Relaxed structures from a DFT study of Hf on S's site in free-standing monolayer 1T-HfS2

They can include metastable forms and reference structures, such as a clean host or a free molecule. Learned potentials proposed many of the starting structures, and made any amorphous part.

A slab (Hf37S71, charge +1, net moment 1 μB), relaxed in r2SCAN+rVV10:
108
Lattice="21.7999 0 0 -10.8999 18.8793 0 0 0 19" pbc="T T F"
S 1.918 0.989 7.656
S 19.898 1.103 7.9
S -0.089 4.242 7.898
S 3.803 4.279 7.967
S 10.914 16.6 7.972
S 5.539 1.084 8.058
S 18.077 4.248 8.119
S 1.842 7.362 8.126
S -7.254 16.689 8.059
S 7.262 16.751 8.125
S 9.11 1.076 8.236
S 16.304 1.086 8.171
S 7.323 4.227 8.228
S -1.871 7.363 8.172
S 5.495 7.359 8.24
S 0.001 10.489 8.219
S 3.662 10.485 8.244
S -5.46 13.598 8.238
S -1.817 13.621 8.236
S 1.829 13.628 8.242
S 5.467 13.613 8.243
S 9.092 13.588 8.241
S 12.718 13.572 8.231
S -3.612 16.769 8.192
S 0.012 16.789 8.235
S 3.634 16.781 8.217
S 12.71 1.076 8.257
S 10.908 4.218 8.315
S 14.515 4.22 8.287
S 9.103 7.347 8.329
S 12.709 7.347 8.347
S 16.32 7.347 8.287
S -3.659 10.481 8.259
S 7.293 10.473 8.304
S 10.907 10.47 8.33
S 14.519 10.472 8.317
Hf 0.023 0.004 8.997
Hf 1.833 3.129 8.99
Hf 19.905 3.191 9.329
Hf -7.211 18.849 9.253
Hf 5.447 3.175 9.521
Hf 0.013 6.291 9.487
Hf 12.691 15.715 9.522
Hf 7.274 18.869 9.49
Hf 3.628 6.264 9.571
Hf -1.807 9.437 9.648
Hf 1.825 9.43 9.634
Hf -5.435 15.717 9.615
Hf -1.807 15.728 9.649
Hf 5.463 15.731 9.634
Hf 9.107 15.759 9.572
Hf -3.612 18.876 9.615
Hf 3.64 18.873 9.646
Hf 10.909 -0.001 9.683
Hf 9.07 3.143 9.726
Hf 12.702 3.148 9.733
Hf 16.324 3.138 9.668
Hf -3.638 6.319 9.669
Hf 7.269 6.298 9.719
Hf 5.45 9.43 9.71
Hf -5.457 9.45 9.735
Hf -7.268 12.597 9.73
Hf -3.626 12.579 9.684
Hf 0.009 12.582 9.67
Hf 3.644 12.58 9.687
Hf 7.277 12.595 9.708
Hf 10.894 12.581 9.721
Hf 1.825 15.728 9.669
Hf 10.901 6.292 9.786
Hf 14.532 6.293 9.763
Hf 9.081 9.44 9.775
Hf 12.718 9.44 9.788
S 3.438 2.063 10.815
S 1.756 5.009 10.796
S -9.149 18.022 10.819
S 9.252 17.999 10.8
S 18.315 2.094 10.933
S -1.738 5.118 10.933
S -5.569 17.9 10.926
S 7.188 2.083 11.05
S 0.014 8.301 11.024
S 5.533 17.863 11.024
S 14.578 2.076 11.122
S 5.375 5.171 11.054
S 16.401 5.215 11.127
S 3.603 8.315 11.07
S -3.592 8.362 11.123
S -1.805 11.52 11.105
S 1.817 11.506 11.098
S 5.448 11.539 11.136
S -3.65 14.711 11.088
S 0.002 14.683 11.1
S 3.661 14.7 11.097
S 7.316 14.748 11.069
S -7.294 14.761 11.052
S 10.927 14.787 11.055
S -1.847 17.833 11.087
S 1.838 17.83 11.103
S 10.896 2.077 11.152
S 9.05 5.225 11.18
S 12.728 5.225 11.2
S 7.241 8.372 11.177
S 10.896 8.393 11.22
S 14.557 8.39 11.201
S -5.433 11.552 11.154
S 9.087 11.57 11.178
S 12.717 11.576 11.182
Hf 1.097 1.469 11.344

A slab (Hf37S71, charge +1, net moment 1 μB), relaxed in r2SCAN+rVV10:
108
Lattice="21.7999 0 0 -10.8999 18.8793 0 0 0 19" pbc="T T F"
S 19.843 1.076 7.861
S -0.092 4.303 7.861
S 3.905 4.371 7.884
S 10.883 16.458 7.882
S 5.484 1.035 8.096
S 16.277 1.079 8.119
S 18.121 4.222 8.112
S -1.879 7.389 8.118
S 1.854 7.404 8.062
S 5.535 7.405 8.142
S 9.07 13.531 8.142
S 7.233 16.719 8.062
S -7.237 16.76 8.093
S 9.094 1.062 8.208
S 12.695 1.068 8.214
S 7.352 4.221 8.164
S 14.532 4.205 8.237
S 9.131 7.344 8.236
S 16.341 7.338 8.236
S 10.921 10.445 8.235
S -3.661 10.497 8.213
S -0.019 10.517 8.158
S 3.667 10.505 8.165
S 7.299 10.469 8.207
S 14.538 10.462 8.249
S 12.737 13.547 8.162
S -5.456 13.619 8.206
S -1.836 13.643 8.205
S 1.806 13.641 8.181
S 5.453 13.598 8.165
S -3.635 16.783 8.189
S -0.016 16.795 8.205
S 3.6 16.785 8.158
S 1.718 1.106 8.306
S 10.924 4.204 8.251
S 12.734 7.331 8.268
Hf 1.917 3.497 8.98
Hf 10.647 18.618 8.976
Hf 19.967 3.157 9.349
Hf -0.005 6.382 9.437
Hf 7.186 18.84 9.438
Hf 5.454 3.164 9.491
Hf 3.714 6.388 9.513
Hf 1.823 9.475 9.543
Hf 9.043 15.616 9.514
Hf 5.423 15.71 9.542
Hf 12.704 15.72 9.487
Hf -7.205 18.843 9.515
Hf 7.27 0.01 9.603
Hf 16.344 3.139 9.628
Hf -3.629 6.302 9.628
Hf 7.299 6.292 9.632
Hf -1.827 9.467 9.606
Hf 5.481 9.46 9.639
Hf 7.265 12.55 9.638
Hf -0.009 12.601 9.62
Hf 3.625 12.591 9.609
Hf 10.917 12.558 9.63
Hf -5.457 15.725 9.601
Hf -1.828 15.739 9.638
Hf 1.799 15.733 9.62
Hf 3.604 18.875 9.607
Hf 10.89 0.005 9.659
Hf 9.074 3.149 9.667
Hf 12.71 3.149 9.686
Hf 10.916 6.287 9.702
Hf 14.544 6.287 9.697
Hf 9.104 9.427 9.689
Hf 12.729 9.429 9.701
Hf 16.344 9.444 9.685
Hf -3.642 12.592 9.658
Hf 14.526 12.592 9.665
S 3.503 2.231 10.823
S 1.802 5.177 10.785
S -9.265 17.875 10.82
S 9.135 17.878 10.784
Hf 1.172 1.42 10.944
S 18.311 2.055 10.892
S -1.707 5.141 10.891
S 7.206 2.113 11.026
S 5.416 5.244 10.982
S 0.024 8.353 10.974
S 3.615 8.382 11.01
S 1.815 11.523 11.035
S -7.311 14.728 11.023
S 3.645 14.693 11.034
S 7.266 14.704 11.01
S 10.884 14.713 10.981
S 5.495 17.828 10.975
S -5.509 17.863 11.042
S 10.901 2.089 11.107
S 14.581 2.071 11.076
S 9.068 5.241 11.111
S 12.736 5.23 11.138
S 16.409 5.21 11.084
S -3.587 8.363 11.076
S 7.259 8.385 11.09
S 10.908 8.386 11.139
S 14.556 8.381 11.137
S -5.442 11.54 11.106
S -1.807 11.53 11.068
S 5.438 11.545 11.072
S 9.085 11.547 11.089
S 12.712 11.553 11.109
S -3.658 14.705 11.072
S -0.003 14.686 11.068
S -1.847 17.84 11.073
S 1.828 17.825 11.069

A slab (Hf37S71, charge +1, net moment 1 μB), relaxed in r2SCAN+rVV10:
108
Lattice="21.7999 0 0 -10.8999 18.8793 0 0 0 19" pbc="T T F"
S 1.921 0.988 7.58
S 19.934 1.101 7.908
S -0.07 4.211 7.908
S 5.511 1.076 8.039
S 3.756 4.22 7.97
S -7.261 16.717 8.041
S 10.941 16.668 7.974
S 16.319 1.084 8.136
S 18.068 4.253 8.07
S 1.829 7.339 8.085
S -1.862 7.35 8.137
S -3.622 16.775 8.14
S 7.275 16.772 8.084
S 9.102 1.069 8.184
S 12.712 1.073 8.204
S 7.317 4.214 8.167
S 10.908 4.212 8.248
S 14.517 4.219 8.234
S 5.482 7.34 8.17
S 9.102 7.34 8.249
S 16.322 7.345 8.234
S -3.656 10.48 8.205
S -0.001 10.483 8.16
S 3.651 10.48 8.168
S 7.288 10.476 8.214
S 14.523 10.475 8.25
S -5.459 13.609 8.185
S -1.82 13.626 8.178
S 1.825 13.63 8.174
S 5.466 13.624 8.168
S 9.101 13.609 8.171
S 12.726 13.583 8.169
S 0.006 16.788 8.178
S 3.637 16.785 8.159
S 12.713 7.344 8.28
S 10.912 10.475 8.25
Hf 1.808 3.055 9.046
Hf 0.073 0.06 9.051
Hf 3.605 0.018 9.254
Hf 19.873 3.21 9.293
Hf 5.477 3.17 9.482
Hf 3.613 6.248 9.52
Hf 0.017 6.276 9.472
Hf 12.71 15.695 9.483
Hf 9.112 15.777 9.521
Hf 7.289 18.873 9.473
Hf 16.312 3.137 9.628
Hf -3.644 6.33 9.629
Hf -1.803 9.438 9.594
Hf 1.828 9.426 9.579
Hf 5.448 9.425 9.624
Hf -3.628 12.588 9.625
Hf 0.009 12.581 9.606
Hf 3.647 12.578 9.609
Hf 7.279 12.597 9.623
Hf -5.445 15.744 9.566
Hf -1.811 15.73 9.601
Hf 1.825 15.728 9.605
Hf 5.467 15.73 9.578
Hf -3.64 18.87 9.565
Hf 0.001 18.874 9.624
Hf 3.641 18.869 9.593
Hf 9.084 3.138 9.663
Hf 12.702 3.145 9.672
Hf 7.263 6.302 9.651
Hf 10.895 6.295 9.715
Hf 14.525 6.297 9.71
Hf 9.078 9.443 9.678
Hf 12.712 9.443 9.716
Hf -5.456 9.452 9.673
Hf -7.258 12.588 9.665
Hf 10.888 12.585 9.652
S 1.765 5.019 10.801
S 9.248 17.985 10.803
S 3.508 2.084 10.872
S 18.304 2.104 10.906
S -1.753 5.121 10.906
S -5.578 17.905 10.899
S -9.135 17.952 10.875
S 7.198 2.085 11.006
S 5.388 5.188 10.996
S 0.016 8.31 10.979
S 3.608 8.32 11.003
S -1.803 11.523 11.045
S 1.823 11.509 11.03
S -3.652 14.712 11.033
S 0.004 14.682 11.039
S 3.661 14.693 11.03
S 7.314 14.742 11.003
S -7.291 14.751 11.007
S 10.917 14.767 10.997
S -1.85 17.833 11.032
S 1.835 17.826 11.044
S 5.526 17.857 10.979
S 10.894 2.078 11.095
S 14.568 2.075 11.074
S 9.052 5.228 11.11
S 12.72 5.227 11.137
S 16.392 5.219 11.08
S -3.597 8.372 11.074
S 7.241 8.381 11.095
S 10.888 8.398 11.141
S 14.55 8.396 11.137
S 5.452 11.537 11.051
S -5.435 11.553 11.096
S 9.079 11.565 11.095
S 12.715 11.573 11.111
Hf 1.223 1.398 11.42

A slab (Hf37S71, charge +1, net moment 3 μB), relaxed in r2SCAN+rVV10:
108
Lattice="21.7999 0 0 -10.8999 18.8793 0 0 0 19" pbc="T T F"
S 1.926 0.987 7.648
S 19.906 1.107 7.88
S -0.089 4.234 7.881
S 3.769 4.247 7.91
S 10.923 16.636 7.908
S 5.524 1.056 8.01
S -7.236 16.713 8.009
S 16.314 1.088 8.127
S 7.318 4.21 8.148
S 18.089 4.241 8.087
S 1.83 7.349 8.074
S -1.869 7.354 8.126
S 12.729 13.582 8.146
S -3.612 16.77 8.127
S 7.268 16.767 8.074
S 9.111 1.067 8.169
S 12.715 1.072 8.197
S 10.91 4.21 8.235
S 14.521 4.216 8.227
S 5.481 7.347 8.151
S 9.103 7.341 8.23
S 16.326 7.342 8.227
S -3.654 10.479 8.196
S -0.004 10.486 8.153
S 3.654 10.483 8.16
S 7.286 10.477 8.2
S 10.911 10.471 8.23
S 14.526 10.472 8.234
S -5.452 13.602 8.168
S -1.817 13.624 8.172
S 1.825 13.63 8.168
S 5.466 13.62 8.16
S 9.095 13.606 8.15
S 0.009 16.787 8.172
S 3.634 16.787 8.153
S 12.716 7.342 8.263
Hf 0.013 0.002 8.984
Hf 1.82 3.135 8.988
Hf 19.901 3.195 9.325
Hf -7.249 18.869 9.288
Hf 5.454 3.152 9.452
Hf 0.005 6.296 9.454
Hf 3.634 6.265 9.508
Hf -5.442 15.731 9.543
Hf 9.108 15.746 9.508
Hf 12.715 15.726 9.45
Hf -3.628 18.873 9.543
Hf 7.267 18.874 9.454
Hf 9.077 3.141 9.644
Hf 16.319 3.141 9.625
Hf -3.644 6.323 9.625
Hf 7.262 6.29 9.626
Hf -1.81 9.443 9.591
Hf 1.828 9.432 9.563
Hf 5.457 9.428 9.617
Hf -7.265 12.594 9.643
Hf -3.629 12.586 9.618
Hf 0.009 12.583 9.6
Hf 3.646 12.579 9.601
Hf 7.28 12.587 9.617
Hf 10.901 12.592 9.626
Hf -1.809 15.728 9.593
Hf 1.824 15.727 9.6
Hf 5.463 15.727 9.563
Hf 0.003 18.875 9.619
Hf 3.634 18.872 9.591
Hf 12.702 3.149 9.665
Hf 10.892 6.296 9.694
Hf 14.524 6.299 9.697
Hf 9.083 9.44 9.666
Hf 12.71 9.445 9.694
Hf 16.34 9.451 9.665
S 3.477 2.1 10.797
S 1.762 5.014 10.768
S -9.162 17.961 10.795
S 9.258 17.994 10.767
S 18.299 2.093 10.908
S -1.746 5.133 10.908
S -5.551 17.888 10.902
S 7.187 2.089 10.984
S 5.387 5.186 10.973
S 0.017 8.313 10.97
S 3.609 8.32 10.992
S -1.803 11.523 11.041
S 1.824 11.508 11.023
S 5.453 11.536 11.046
S -3.652 14.709 11.022
S 0.005 14.681 11.035
S 3.663 14.692 11.023
S 7.317 14.741 10.993
S -7.299 14.756 10.983
S 10.92 14.767 10.972
S -1.848 17.834 11.022
S 1.836 17.826 11.042
S 5.527 17.855 10.97
S 10.89 2.081 11.082
S 14.567 2.077 11.067
S 9.048 5.228 11.092
S 12.717 5.23 11.124
S 16.39 5.221 11.076
S -3.598 8.372 11.067
S 7.243 8.376 11.076
S 10.889 8.397 11.125
S 14.546 8.397 11.124
S -5.44 11.555 11.081
S 9.085 11.565 11.076
S 12.714 11.576 11.091
Hf 1.144 1.433 11.352

A slab (Hf37S71, charge +2), relaxed in HSE06:
108
Lattice="21.8967 0 0 -10.9484 18.9631 0 0 0 19" pbc="T T F"
S 19.912 1.081 7.82
S -0.102 4.339 7.821
S 3.915 4.383 7.885
S 10.934 16.542 7.882
S 5.51 1.077 8.086
S 16.343 1.092 8.113
S 18.186 4.249 8.1
S -1.897 7.424 8.113
S 1.86 7.437 8.054
S -7.301 16.815 8.083
S 7.262 16.795 8.052
S 9.136 1.086 8.213
S 12.75 1.087 8.22
S 7.389 4.258 8.191
S 5.572 7.435 8.165
S -3.69 10.538 8.218
S 3.687 10.549 8.166
S 7.34 10.511 8.237
S -0.023 10.559 8.151
S 9.12 13.581 8.162
S 12.78 13.595 8.187
S -5.495 13.669 8.21
S -1.851 13.699 8.191
S 1.816 13.701 8.17
S 5.481 13.656 8.165
S -3.658 16.862 8.178
S -0.016 16.878 8.192
S 3.616 16.865 8.151
S 1.735 1.106 8.302
S 10.968 4.234 8.286
S 14.588 4.232 8.257
S 9.17 7.379 8.284
S 12.782 7.368 8.312
S 16.402 7.373 8.255
S 10.967 10.491 8.282
S 14.59 10.507 8.283
Hf 1.888 3.516 8.946
Hf 10.672 18.731 8.944
Hf 20.051 3.174 9.307
Hf -0.017 6.418 9.421
Hf -7.176 18.893 9.396
Hf 7.206 18.93 9.421
Hf 5.52 3.23 9.486
Hf 3.713 6.425 9.494
Hf 1.827 9.522 9.535
Hf 9.066 15.695 9.491
Hf 12.736 15.728 9.481
Hf 5.44 15.781 9.534
Hf 7.343 0.006 9.599
Hf 10.955 0.005 9.65
Hf 16.418 3.155 9.627
Hf -3.647 6.327 9.627
Hf -1.836 9.508 9.601
Hf 5.493 9.509 9.646
Hf -3.65 12.634 9.647
Hf 3.637 12.649 9.601
Hf 7.284 12.612 9.644
Hf -0.006 12.656 9.602
Hf -5.457 15.762 9.597
Hf -1.824 15.802 9.608
Hf 1.81 15.801 9.602
Hf 3.621 18.96 9.601
Hf 9.141 3.17 9.701
Hf 12.778 3.166 9.707
Hf 7.34 6.347 9.678
Hf 14.611 6.314 9.727
Hf 9.14 9.472 9.732
Hf 12.788 9.463 9.749
Hf 16.421 9.475 9.705
Hf 10.946 12.593 9.674
Hf 14.598 12.622 9.697
Hf 10.971 6.318 9.751
S 3.494 2.195 10.824
S 1.803 5.188 10.756
S -9.279 17.999 10.821
S 9.182 17.967 10.754
Hf 1.162 1.435 10.95
S 18.409 2.065 10.866
S -1.709 5.15 10.866
S 7.224 2.118 11.015
S 5.412 5.251 10.986
S 0.022 8.387 10.96
S 3.62 8.413 11.002
S 1.817 11.576 11.02
S -7.347 14.808 11.011
S -0.009 14.754 11.043
S 3.657 14.762 11.02
S 7.299 14.782 11
S 10.932 14.811 10.982
S 5.521 17.911 10.96
S -5.55 17.952 10.986
S 10.95 2.088 11.118
S 14.652 2.076 11.077
S 16.493 5.227 11.089
S 9.103 5.262 11.145
S -3.596 8.398 11.075
S 7.274 8.427 11.122
S -5.457 11.597 11.115
S -1.814 11.586 11.055
S 5.452 11.602 11.073
S 9.113 11.612 11.12
S 12.768 11.611 11.141
S -3.67 14.774 11.056
S -1.857 17.914 11.058
S 1.833 17.901 11.056
S 12.798 5.247 11.167
S 10.952 8.427 11.18
S 14.628 8.417 11.165

A slab (Hf37S71, charge +2, net moment 2 μB), relaxed in HSE06:
108
Lattice="21.8967 0 0 -10.9484 18.9631 0 0 0 19" pbc="T T F"
S 19.945 1.076 7.861
S -0.055 4.288 7.881
S 3.927 4.396 7.872
S 10.931 16.528 7.89
S 5.504 1.046 8.114
S 16.345 1.084 8.1
S 18.157 4.263 8.053
S -1.886 7.416 8.101
S 1.868 7.426 8.067
S -0.016 10.558 8.142
S 9.111 13.59 8.149
S 7.271 16.791 8.064
S -7.29 16.864 8.108
S 3.617 16.854 8.142
S 9.134 1.074 8.2
S 12.748 1.076 8.198
S 7.383 4.246 8.168
S 10.965 4.229 8.246
S 14.583 4.228 8.22
S 5.565 7.436 8.15
S 9.168 7.378 8.245
S 16.403 7.372 8.22
S -3.68 10.54 8.195
S 3.684 10.547 8.162
S 7.332 10.514 8.212
S 10.963 10.49 8.241
S 14.595 10.507 8.241
S 12.785 13.595 8.161
S -5.488 13.681 8.194
S -1.845 13.701 8.185
S 1.815 13.699 8.166
S 5.479 13.656 8.16
S -3.659 16.857 8.177
S -0.017 16.867 8.187
S 12.782 7.366 8.266
S 1.705 1.134 8.385
Hf 1.993 3.534 8.998
Hf 10.672 18.682 8.997
Hf 19.961 3.216 9.27
Hf -0.017 6.407 9.416
Hf 7.202 18.924 9.42
Hf 5.545 3.191 9.493
Hf 3.742 6.451 9.517
Hf 1.825 9.524 9.533
Hf 9.071 15.668 9.52
Hf 12.758 15.747 9.469
Hf 5.441 15.778 9.531
Hf -7.214 18.925 9.538
Hf 16.382 3.15 9.61
Hf -3.666 6.357 9.612
Hf -1.833 9.512 9.582
Hf 5.505 9.518 9.636
Hf -3.653 12.642 9.631
Hf 3.636 12.65 9.595
Hf 7.289 12.605 9.635
Hf 10.957 12.598 9.642
Hf -0.009 12.658 9.599
Hf -5.473 15.777 9.593
Hf -1.831 15.803 9.615
Hf 1.807 15.798 9.6
Hf 3.612 18.95 9.58
Hf -3.63 18.96 9.588
Hf -0.006 18.959 9.635
Hf 9.147 3.164 9.666
Hf 12.766 3.162 9.67
Hf 7.345 6.339 9.652
Hf 10.968 6.321 9.708
Hf 14.6 6.319 9.69
Hf 9.146 9.471 9.696
Hf 12.785 9.467 9.701
Hf 16.412 9.49 9.666
Hf 14.596 12.633 9.661
S 3.533 2.263 10.834
S 1.817 5.196 10.783
S 9.163 17.959 10.785
S 18.382 2.085 10.851
S -1.736 5.151 10.85
S -9.293 17.902 10.852
Hf 1.243 1.334 10.968
S 7.244 2.122 11.017
S 5.441 5.267 10.974
S 0.017 8.382 10.952
S 3.629 8.426 11.009
S -1.817 11.579 11.042
S 1.817 11.574 11.017
S -0.007 14.749 11.043
S -7.341 14.783 11.006
S -3.673 14.767 11.05
S 3.656 14.759 11.017
S 7.289 14.768 11.007
S 10.935 14.774 10.977
S -5.515 17.938 11.037
S 1.835 17.902 11.045
S 5.513 17.913 10.955
S 10.952 2.092 11.094
S 14.637 2.077 11.056
S 12.795 5.248 11.126
S 16.48 5.232 11.058
S 9.114 5.26 11.11
S -3.605 8.403 11.054
S 7.287 8.428 11.094
S 10.957 8.424 11.139
S 14.624 8.418 11.123
S -5.46 11.588 11.086
S 5.455 11.6 11.066
S 9.119 11.598 11.091
S 12.772 11.6 11.104
S -1.85 17.914 11.052

A slab (Hf37S71, charge +2), relaxed in HSE06:
108
Lattice="21.8967 0 0 -10.9484 18.9631 0 0 0 19" pbc="T T F"
S 1.898 1.009 7.662
S 20.001 1.109 7.83
S -0.085 4.249 7.829
S 3.81 4.292 7.889
S 10.964 16.678 7.896
S 5.55 1.096 7.975
S 18.112 4.293 8.004
S 1.847 7.39 8.04
S -7.3 16.767 7.98
S 7.298 16.828 8.04
S 9.151 1.088 8.146
S 16.374 1.098 8.083
S 7.373 4.259 8.136
S -1.887 7.395 8.085
S -0.004 10.535 8.12
S 3.678 10.53 8.146
S 12.772 13.611 8.145
S -1.831 13.682 8.137
S 1.835 13.689 8.139
S 5.492 13.672 8.146
S -3.636 16.846 8.095
S 0.008 16.866 8.135
S 3.647 16.859 8.118
S 12.765 1.089 8.168
S 10.956 4.244 8.238
S 14.57 4.247 8.21
S 5.525 7.39 8.155
S 16.38 7.384 8.212
S -3.685 10.524 8.172
S 7.329 10.518 8.216
S 14.576 10.516 8.243
S 9.137 13.644 8.158
S -5.492 13.654 8.152
S 9.148 7.381 8.254
S 12.763 7.382 8.281
S 10.956 10.513 8.257
Hf 1.843 3.192 8.944
Hf 10.929 18.931 8.95
Hf 19.917 3.25 9.19
Hf -7.227 18.921 9.168
Hf 5.53 3.217 9.406
Hf -0.001 6.339 9.399
Hf 12.751 15.727 9.417
Hf 7.283 18.955 9.398
Hf 3.654 6.319 9.483
Hf -1.818 9.49 9.55
Hf 1.83 9.482 9.53
Hf -5.449 15.775 9.52
Hf -1.811 15.795 9.543
Hf 5.476 15.798 9.529
Hf 9.127 15.8 9.486
Hf -3.613 18.955 9.515
Hf 3.645 18.953 9.546
Hf 9.137 3.158 9.646
Hf 16.366 3.156 9.589
Hf 7.312 6.346 9.645
Hf -3.674 6.372 9.59
Hf 5.473 9.483 9.611
Hf -3.638 12.634 9.585
Hf 0.009 12.641 9.565
Hf 3.653 12.64 9.581
Hf 7.297 12.643 9.612
Hf 1.83 15.796 9.563
Hf 0.013 18.958 9.581
Hf 12.757 3.164 9.651
Hf 10.95 6.324 9.719
Hf 14.587 6.327 9.697
Hf 9.122 9.482 9.696
Hf 12.771 9.478 9.722
Hf 16.411 9.493 9.655
Hf -7.29 12.632 9.653
Hf 10.933 12.618 9.652
S 3.481 2.073 10.74
S 1.767 5.056 10.714
S -9.178 18.078 10.747
S 9.274 18.064 10.716
S 18.395 2.118 10.822
S -1.759 5.133 10.823
S -5.585 17.975 10.829
S 7.216 2.098 10.946
S 0.011 8.345 10.925
S 5.55 17.942 10.923
S 14.635 2.079 11.034
S 5.402 5.193 10.953
S 16.473 5.238 11.043
S -3.606 8.409 11.037
S 3.615 8.362 10.972
S -1.812 11.575 11.002
S 1.823 11.56 10.99
S 5.464 11.594 11.036
S -7.331 14.826 10.954
S -3.665 14.777 10.986
S -0.001 14.75 10.992
S 3.672 14.765 10.99
S 7.337 14.812 10.973
S 10.974 14.849 10.96
S -1.856 17.911 10.983
S 1.843 17.906 10.999
S 10.942 2.079 11.062
S 9.088 5.246 11.098
S 12.781 5.244 11.124
S 7.264 8.417 11.09
S 10.938 8.433 11.146
S 14.622 8.431 11.127
S -5.452 11.607 11.067
S 9.114 11.623 11.093
S 12.773 11.629 11.103
Hf 1.201 1.421 11.338

A slab (Hf37S71, charge +1, net moment 1 μB), relaxed in HSE06:
108
Lattice="21.8967 0 0 -10.9484 18.9631 0 0 0 19" pbc="T T F"
S 1.93 0.988 7.573
S 20.025 1.106 7.91
S -0.07 4.228 7.904
S 5.524 1.083 8.047
S 3.776 4.244 7.962
S 10.993 16.748 7.989
S 16.399 1.089 8.119
S 18.166 4.263 8.071
S -1.869 7.379 8.126
S 1.839 7.371 8.075
S -0.002 10.527 8.143
S -7.308 16.798 8.061
S 7.311 16.844 8.074
S -3.653 16.852 8.139
S 3.655 16.857 8.134
S 9.132 1.077 8.172
S 12.767 1.079 8.177
S 7.347 4.238 8.163
S 10.953 4.235 8.236
S 14.587 4.239 8.217
S 5.51 7.375 8.168
S 9.142 7.377 8.25
S 16.398 7.377 8.225
S -3.676 10.528 8.195
S 3.669 10.524 8.157
S 7.324 10.522 8.215
S 12.779 13.644 8.186
S -5.494 13.675 8.193
S -1.836 13.688 8.162
S 1.832 13.687 8.151
S 5.494 13.681 8.155
S 9.146 13.665 8.179
S -0.002 16.863 8.153
S 12.77 7.382 8.276
S 10.96 10.525 8.26
S 14.584 10.527 8.255
Hf 1.818 3.056 9.039
Hf 0.082 0.078 9.064
Hf 3.61 0.027 9.262
Hf 19.98 3.213 9.308
Hf 5.5 3.193 9.472
Hf 0.019 6.297 9.457
Hf 3.628 6.276 9.507
Hf 12.758 15.755 9.492
Hf 9.151 15.852 9.516
Hf 7.326 18.955 9.46
Hf 16.393 3.149 9.608
Hf 9.127 3.153 9.65
Hf 12.764 3.159 9.645
Hf -3.656 6.35 9.615
Hf 7.297 6.334 9.646
Hf -1.811 9.477 9.577
Hf 1.834 9.469 9.562
Hf 5.47 9.469 9.615
Hf -3.644 12.644 9.611
Hf 0.007 12.638 9.58
Hf 3.66 12.635 9.588
Hf 7.308 12.655 9.617
Hf -5.473 15.815 9.575
Hf -1.822 15.802 9.581
Hf 1.831 15.799 9.573
Hf 5.488 15.8 9.558
Hf -3.658 18.958 9.563
Hf 0.001 18.959 9.594
Hf 3.659 18.953 9.562
Hf 10.947 6.322 9.706
Hf 14.593 6.322 9.693
Hf -5.477 9.488 9.663
Hf 9.118 9.484 9.681
Hf 12.771 9.482 9.719
Hf -7.288 12.64 9.677
Hf 10.931 12.637 9.664
S 1.778 5.047 10.785
S 9.274 18.055 10.796
S 3.523 2.105 10.871
S 18.377 2.108 10.897
S -1.757 5.151 10.9
S -9.186 18.048 10.892
S -5.603 17.99 10.896
S 7.233 2.101 10.993
S 14.63 2.082 11.043
S 5.411 5.214 10.986
S 0.015 8.35 10.958
S 3.621 8.36 10.987
S -1.809 11.575 11.021
S 1.827 11.564 11.004
S 5.468 11.591 11.036
S 0.005 14.748 11.008
S -7.326 14.817 11.014
S -3.663 14.776 11.02
S 3.67 14.76 11
S 7.337 14.807 10.989
S 10.96 14.833 11.002
S -1.851 17.913 11.01
S 1.842 17.905 11.008
S 5.541 17.935 10.953
S 10.947 2.084 11.066
S 9.095 5.25 11.097
S 12.781 5.244 11.115
S 16.466 5.239 11.06
S -3.61 8.408 11.056
S 7.271 8.418 11.089
S 10.936 8.43 11.136
S 14.62 8.427 11.125
S -5.452 11.6 11.088
S 9.112 11.615 11.096
S 12.771 11.62 11.115
Hf 1.236 1.419 11.427
